Relaxed structures: amorphous C65Si30N5 at 2.981 g/cm³

A learned potential made each cell by melting and quenching, and DFT then relaxed it at 0 K.

A cell of the glass, at a fixed density (C64N4Si30), relaxed in r2SCAN+rVV10:
98
Lattice="9.7566 0 0 0 9.7566 0 0 0 9.7566" pbc="T T T"
Si 6.231 0.904 0.077
C 7.809 8.314 0.304
C 7.039 4.549 0.394
N 4.258 3.927 0.469
C 0.341 9.739 0.531
C 0.074 5.978 0.643
Si 9.201 1.738 0.71
Si 3.717 7.603 0.761
C 9.022 8.77 0.93
Si 2.702 4.631 1.033
C 5.552 6.802 0.974
N 7.587 1.359 1.097
C 6.975 7.412 1.316
Si 5.63 4.212 1.537
Si 8.105 5.661 1.517
C 5.065 0.839 1.554
C 1.289 0.066 1.678
C 2.143 1.196 1.84
C 2.732 6.368 1.754
C 0.16 2.711 2.014
C 1.543 2.445 2.082
Si 0.927 6.638 2.139
C 5.333 5.877 2.249
C 9.36 8.322 2.297
Si 6.564 1.489 2.403
Si 3.739 1.865 2.416
Si 4.236 9.11 2.366
C 2.631 3.422 2.452
C 6.966 8.094 2.659
C 0.807 9.043 2.73
N 6.143 3.092 2.764
C 8.165 8.552 3.124
Si 9.445 3.965 3.172
Si 3.803 6.339 3.199
C 5.749 8.484 3.412
C 8.068 5.307 3.456
C 0.933 5.497 3.581
Si 6.309 5.837 3.815
Si 2.352 4.377 4.022
C 0.869 9.637 4.032
C 8.24 9.69 3.994
C 6.991 0.691 4.243
C 3.448 9.227 4.199
C 5.829 9.664 4.21
C 4.256 1.778 4.299
Si 5.692 2.96 4.445
C 9.404 0.494 4.454
C 3.682 7.741 4.452
C 5.288 7.542 4.567
C 3.905 5.162 4.745
C 2.121 0.041 4.75
C 4.573 0.336 4.848
C 5.348 4.649 4.913
Si 9.386 5.414 4.873
C 0.02 3.544 5.003
Si 2.599 1.831 5.115
C 7.026 1.867 5.251
C 1.552 3.331 5.314
Si 8.892 2.052 5.491
C 2.81 7.135 5.514
C 3.291 5.888 5.877
C 5.76 7.796 5.954
C 1.66 9.193 6.099
C 1.741 7.804 6.176
C 8.195 7.35 6.438
C 4.764 0.259 6.512
Si 6.148 5.08 6.534
C 9.293 6.283 6.508
C 6.74 6.849 6.504
Si 6.439 1.155 6.932
C 5.392 8.708 6.899
Si 3.136 1.121 7.147
Si 2.177 3.747 7.076
C 0.82 7.023 7.096
C 8.611 8.485 7.135
C 1.405 0.351 7.296
C 7.628 4.436 7.329
C 3.28 5.32 7.26
Si 9.413 1.246 7.545
C 8.825 5.256 7.603
C 7.905 9.721 7.671
C 4.77 4.981 7.772
N 3.189 2.614 7.989
C 6.673 7.048 8.019
C 0.031 7.988 7.96
C 6.11 8.318 8.172
Si 0.365 4.088 8.375
Si 2.112 6.341 8.361
C 6.059 2.179 8.495
Si 4.588 3.332 8.617
C 9.187 2.555 8.845
Si 7.492 3.362 8.759
Si 1.315 9.006 8.791
Si 8.769 6.813 8.997
C 6.988 9.161 9.025
Si 5.912 5.781 9.132
C 2.723 7.919 9.064
C 1.203 5.092 9.66

A cell of the glass, at a fixed density (C66N6Si30), relaxed in r2SCAN+rVV10:
102
Lattice="9.8571 0 0 0 9.8571 0 0 0 9.8571" pbc="T T T"
C 6.192 1.308 0.026
C 9.157 2.27 0.439
Si 7.679 5.41 0.58
C 5.889 5.355 0.798
Si 4.42 6.501 0.92
Si 1.582 7.422 1.034
N 8.236 6.941 1.097
C 3.138 2.914 1.249
C 1.945 5.514 1.183
Si 9.716 0.682 1.338
C 5.355 4.08 1.283
C 3.301 7.941 1.311
C 6.116 1.707 1.47
Si 8.469 3.517 1.621
C 3.988 4.021 1.585
C 1.856 0.905 1.673
C 6.353 3.083 1.831
C 5.117 9.394 1.804
C 3.317 5.282 1.954
C 3.684 9.05 1.953
C 2.326 2.266 2.106
N 0.517 8.158 2.189
Si 0.66 4.722 2.342
C 5.561 0.817 2.352
Si 8.869 7.33 2.625
C 2.753 0.03 2.752
Si 5.831 8.014 2.888
C 4.01 5.944 3.067
C 6.507 3.429 3.316
C 7.579 8.535 3.357
Si 8.602 0.283 3.46
C 2.103 2.63 3.538
C 8.098 3.428 3.538
Si 1.327 8.913 3.544
C 9.567 5.811 3.55
C 5.096 1.174 3.679
C 1.183 3.623 3.738
Si 5.483 5.034 3.822
C 3.562 0.802 3.871
C 5.878 2.353 4.318
C 8.916 4.565 4.317
N 6.624 6.18 4.409
C 2.744 1.843 4.51
C 8.34 2.231 4.469
Si 3.537 7.076 4.48
N 1.933 7.671 4.541
C 4.895 8.395 4.607
C 0.001 9.474 4.585
C 4.632 0.069 4.651
C 0.254 3.755 4.975
Si 0.498 6.752 5.042
Si 7.225 7.743 4.981
C 7.071 1.866 5.069
C 9.518 2.379 5.319
Si 7.768 5.372 5.474
Si 5.161 3.773 5.683
C 8.646 6.99 5.842
C 2.88 2.003 5.885
C 5.787 8.264 6.023
C 0.198 9.795 6.024
C 0.984 4.338 6.176
C 0.063 1.455 6.32
Si 5.466 0.202 6.374
C 6.928 1.322 6.366
C 1.294 5.776 6.468
Si 3.238 5.928 6.451
C 6.763 4.322 6.645
C 3.323 0.93 6.658
N 3.822 4.302 6.682
Si 1.979 9.553 6.72
Si 2.327 3.41 7.002
C 8.957 7.602 7.111
C 9.538 8.845 7.211
C 7.587 1.957 7.446
C 7.734 3.38 7.389
C 0.474 1.722 7.648
Si 5.694 7.184 7.612
C 4.294 0.858 7.746
C 6.538 5.435 7.765
C 3.882 6.767 7.982
C 8.62 4.138 8.151
C 1.173 0.57 8.317
Si 0.877 6.305 8.345
C 8.849 6.744 8.343
Si 2.916 8.275 8.293
C 7.975 5.474 8.479
C 0.27 9.2 8.593
Si 4.875 2.346 8.877
Si 0.199 3.092 8.862
C 2.064 3.662 8.939
Si 5.21 4.65 8.929
C 3.889 9.734 8.907
N 6.379 8.14 9.004
C 1.271 7.979 9.103
Si 7.955 1.285 9.197
C 3.671 5.753 9.155
C 2.199 5.169 9.422
C 3.062 2.604 9.639
Si 8.083 7.942 9.567
C 8.984 9.548 9.631
Si 2.441 0.864 9.668
Si 5.461 9.434 9.807

A cell of the glass, at a fixed density (C64N4Si30), relaxed in r2SCAN+rVV10:
98
Lattice="9.7566 0 0 0 9.7566 0 0 0 9.7566" pbc="T T T"
C 1.736 2.049 0.108
C 3.117 7.524 0.07
C 7.922 5.735 0.217
C 4.116 1.017 0.406
C 7.63 8.594 0.623
C 0.301 9.068 0.563
Si 6.928 0.563 0.729
C 8.436 1.79 0.755
C 5.202 6.668 0.84
C 1.351 4.349 0.93
C 4.208 7.743 0.864
Si 0.33 1.093 1.025
C 2.084 3.151 0.982
Si 5.724 3.235 1.3
C 4.31 2.097 1.437
Si 4.262 9.357 1.725
C 3.263 3.071 1.776
C 1.568 5.378 1.894
Si 8.633 5.612 2.007
C 0.607 6.394 1.988
C 0.173 8.772 2.147
Si 7.824 2.684 2.289
C 3.715 4.367 2.327
Si 8.055 8.306 2.418
Si 5.676 6.157 2.53
C 1.034 7.643 2.495
C 5.144 4.393 2.606
C 2.79 5.437 2.563
C 0.545 0.416 2.778
Si 5.961 0.619 2.872
C 7.384 6.648 2.998
C 2.314 7.813 3.02
C 8.84 4.071 3.093
C 2.945 9.192 3.135
C 3.118 6.683 3.171
C 1.89 0.469 3.517
Si 2.535 2.244 3.534
Si 8.724 1.041 3.653
C 7.437 9.506 3.672
C 4.417 6.834 3.796
Si 0.532 3.358 4.137
C 3.921 9.293 4.346
C 4.821 0.871 4.414
Si 5.575 3.563 4.372
C 4.779 8.114 4.372
Si 7.735 4.595 4.549
C 7.55 6.428 4.542
C 4.107 2.294 4.616
C 7.343 8.753 4.94
C 1.839 0.306 5.003
N 9.258 1.902 5.106
C 8.299 7.58 5.106
Si 4.754 5.606 5.237
C 5.894 8.072 5.224
C 1.086 4.252 5.522
C 6.283 6.67 5.546
C 3.021 9.422 5.596
C 5.641 0.814 5.684
C 6.308 2.166 5.886
C 6.398 9.267 6.002
Si 0.599 0.909 6.117
Si 2.682 3.955 6.113
C 3.874 2.63 6.209
Si 9.58 7.699 6.23
Si 7.997 2.401 6.293
C 8.081 4.267 6.36
N 3.412 5.494 6.352
C 2.618 8.389 6.671
N 9.497 9.316 6.739
Si 4.093 0.789 6.882
Si 0.038 4.716 6.866
C 6.616 6.401 6.95
Si 5.453 3.403 7.097
C 6.897 4.906 7.167
Si 2.409 6.633 7.257
C 0.468 6.441 7.378
C 1.471 1.678 7.544
C 6.534 8.972 7.512
N 8.345 1.547 7.759
C 2.21 9.051 7.773
C 6.568 7.434 7.872
C 2.535 0.748 7.977
Si 8.334 9.545 7.956
C 5.346 0.032 8.149
C 1.198 2.552 8.547
C 0.349 3.752 8.521
C 3.071 6.398 8.925
Si 8.496 2.727 8.974
Si 7.08 4.455 8.953
C 5.328 3.87 9.169
Si 9.522 6.449 9.2
C 5.363 0.64 9.38
C 2.731 0.92 9.518
Si 4.404 5.393 9.505
C 8.928 8.5 9.505
C 0.61 4.724 9.569
Si 1.973 8.892 9.564
Si 6.727 7.156 9.702

A cell of the glass, at a fixed density (C66N6Si30), relaxed in r2SCAN+rVV10:
102
Lattice="9.8571 0 0 0 9.8571 0 0 0 9.8571" pbc="T T T"
C 2.884 2.435 0.037
Si 9.771 3.751 0.023
C 4.733 9.024 0.115
C 2.188 9.16 0.115
Si 7.669 6.881 0.185
C 7.02 1.056 0.516
C 4.309 5.467 0.91
Si 7.136 4.757 0.987
C 0.513 5.304 1.002
C 1.527 6.427 0.971
C 9.314 9.137 0.978
C 9.827 2.28 1.135
C 5.239 4.24 1.159
C 2.573 2.632 1.405
Si 9.776 7.348 1.4
C 4.711 8.501 1.591
Si 2.402 9.444 1.906
C 7.268 1.239 1.978
C 1.233 2.208 1.963
Si 3.45 6.664 2.057
Si 6.385 7.672 2.081
Si 8.495 2.541 2.444
C 3.497 2.903 2.391
C 4.86 3.437 2.44
C 4.226 9.789 2.434
C 8.024 4.335 2.61
Si 8.372 9.696 2.633
Si 9.699 5.24 2.741
C 1.302 0.858 2.779
Si 5.572 1.361 2.846
C 9.549 7.009 3.187
N 2.378 8.16 3.213
C 9.844 0.63 3.627
C 3.241 2.238 3.596
Si 1.048 2.954 3.659
C 3.974 5.774 3.704
C 2.181 1.364 3.849
C 4.916 4.385 3.76
N 1.1 4.621 3.792
C 6.549 6.643 3.755
Si 6.813 4.826 3.978
C 9.34 2.119 4.078
Si 3.547 9.173 4.065
Si 0.966 7.832 4.22
Si 8.118 7.367 4.253
C 7.744 9.165 4.389
Si 2.416 5.419 4.644
C 4.018 2.305 4.762
Si 5.077 6.82 4.882
C 0.247 9.516 4.892
Si 6.163 0.1 4.961
C 2.475 0.62 5.08
C 4.467 3.647 5.099
C 4.769 8.639 5.212
N 1.685 6.78 5.407
C 8.715 9.446 5.557
C 3.445 1.489 5.714
Si 8.892 3.038 5.727
C 3.141 4.176 5.739
C 7.413 4.163 5.713
C 1.267 0.211 5.82
N 8.875 7.012 5.809
Si 5.846 3.52 6.42
Si 0.446 6.331 6.542
C 8.431 8.239 6.502
C 2.516 3.434 6.688
Si 8.408 0.983 6.814
C 0.09 4.491 6.787
C 5.207 6.316 6.788
C 6.48 0.64 6.9
C 3.151 2.092 7.02
Si 4.261 8.861 6.985
C 1.121 0.523 7.137
Si 6.805 7.564 7.23
C 1.245 3.721 7.392
C 5.37 4.95 7.424
C 5.822 1.93 7.528
C 4.109 7.085 7.485
Si 8.105 4.854 7.633
C 5.95 9.195 7.684
C 2.288 1.156 7.827
C 9.77 0.376 8.013
C 4.338 1.796 8.019
C 3.545 0.36 8.143
N 0.673 7.268 8.061
Si 9.274 8.48 8.143
N 7.632 6.439 8.289
C 1.057 3.129 8.595
C 4.957 4.706 8.69
C 3.537 6.689 8.658
C 1.798 1.91 9.039
Si 6.67 2.466 9.19
C 5.912 9.218 9.156
C 4.104 2.556 9.303
C 7.968 3.851 9.291
Si 1.939 7.373 9.302
C 4.19 5.652 9.42
C 3.534 9.474 9.417
C 5.184 3.506 9.638
Si 0.474 0.724 9.828
C 8.26 8.733 9.808
C 7.136 9.639 9.783

A cell of the glass, at a fixed density (C66N6Si30), relaxed in r2SCAN+rVV10:
102
Lattice="9.8571 0 0 0 9.8571 0 0 0 9.8571" pbc="T T T"
C 7.439 1.765 0.051
C 5.89 4.192 0.093
Si 3.685 9.659 0.13
C 9.745 6.139 0.258
C 3.894 7.837 0.301
N 9.227 9.47 0.337
Si 7.638 3.72 0.397
Si 1.269 1.85 0.519
Si 6.531 7.774 0.517
N 1.972 0.086 0.639
C 1.852 3.618 0.636
C 0.793 7.231 0.654
Si 4.731 5.322 1.04
Si 6.616 0.343 1.079
C 4.794 0.974 1.077
C 4.87 7.188 1.255
C 8.964 5.613 1.475
C 1.225 7.462 1.939
Si 8.682 9.632 2.031
C 0.479 1.936 2.15
C 2.045 3.742 2.161
Si 7.828 6.917 2.245
Si 1.666 9.276 2.353
C 4.491 4.307 2.551
C 9.795 5.537 2.682
C 1.036 3.003 2.843
Si 4.44 0.423 2.902
C 0.208 0.712 2.891
C 3.289 3.738 2.893
C 1.039 6.439 2.92
C 5.723 3.821 3.171
Si 5.071 7.313 3.155
C 6.834 4.642 3.297
C 8.629 8.279 3.256
C 6.667 6.135 3.461
C 2.986 9.346 3.473
C 5.668 9.064 3.647
C 8.096 4.071 3.661
C 5.818 2.531 3.771
C 9.313 4.873 3.779
C 4.574 1.856 4.009
C 8.209 2.722 4.05
C 3.416 2.86 4.121
C 0.006 0.814 4.321
C 7.032 1.999 4.269
C 0.861 3.089 4.342
C 1.52 6.69 4.302
Si 3.127 7.72 4.356
Si 7.307 9.006 4.434
Si 0.082 7.9 4.553
C 9.48 2.203 4.743
C 2.192 2.586 4.891
C 0.385 4.479 4.876
C 6.812 6.368 4.931
C 0.536 9.685 5.245
Si 5.112 0.271 5.305
C 7.078 0.88 5.279
C 1.465 5.499 5.346
C 3.232 3.606 5.501
C 2.91 5.041 5.566
C 7.426 7.508 5.651
C 6.226 5.354 5.815
Si 2.109 1.077 5.96
C 3.788 5.966 6.101
C 8.967 7.34 6.097
C 6.955 4.221 6.152
Si 8.833 4.29 6.229
C 3.487 7.476 6.221
C 9.123 2.376 6.263
C 3.878 1.029 6.492
C 7.923 1.434 6.614
C 5.08 5.54 6.629
C 6.194 3.209 6.749
C 4.689 8.325 6.678
Si 4.302 2.815 6.809
Si 9.629 8.995 6.818
C 9.353 6.064 6.943
C 1.046 5.771 6.952
Si 6.38 7.784 7.177
Si 0.822 2.465 7.348
C 6.869 2.181 7.391
C 8.31 0.219 7.514
Si 2.192 7.265 7.594
C 1.307 4.383 7.806
C 7.017 9.408 7.758
Si 4.298 9.722 7.809
N 1.058 8.612 7.936
C 6.035 0.335 8.262
N 3.807 2.88 8.503
Si 5.457 5.385 8.48
Si 8.507 6.017 8.634
C 6.392 1.721 8.702
C 6.784 6.751 8.729
N 0.418 1.784 8.898
Si 2.784 4.17 8.94
N 8.575 4.224 8.895
Si 8.822 0.913 9.152
C 3.275 7.023 9.202
C 3.757 5.636 9.314
Si 0.396 4.437 9.464
Si 0.831 8.789 9.62
Si 5.048 2.524 9.688
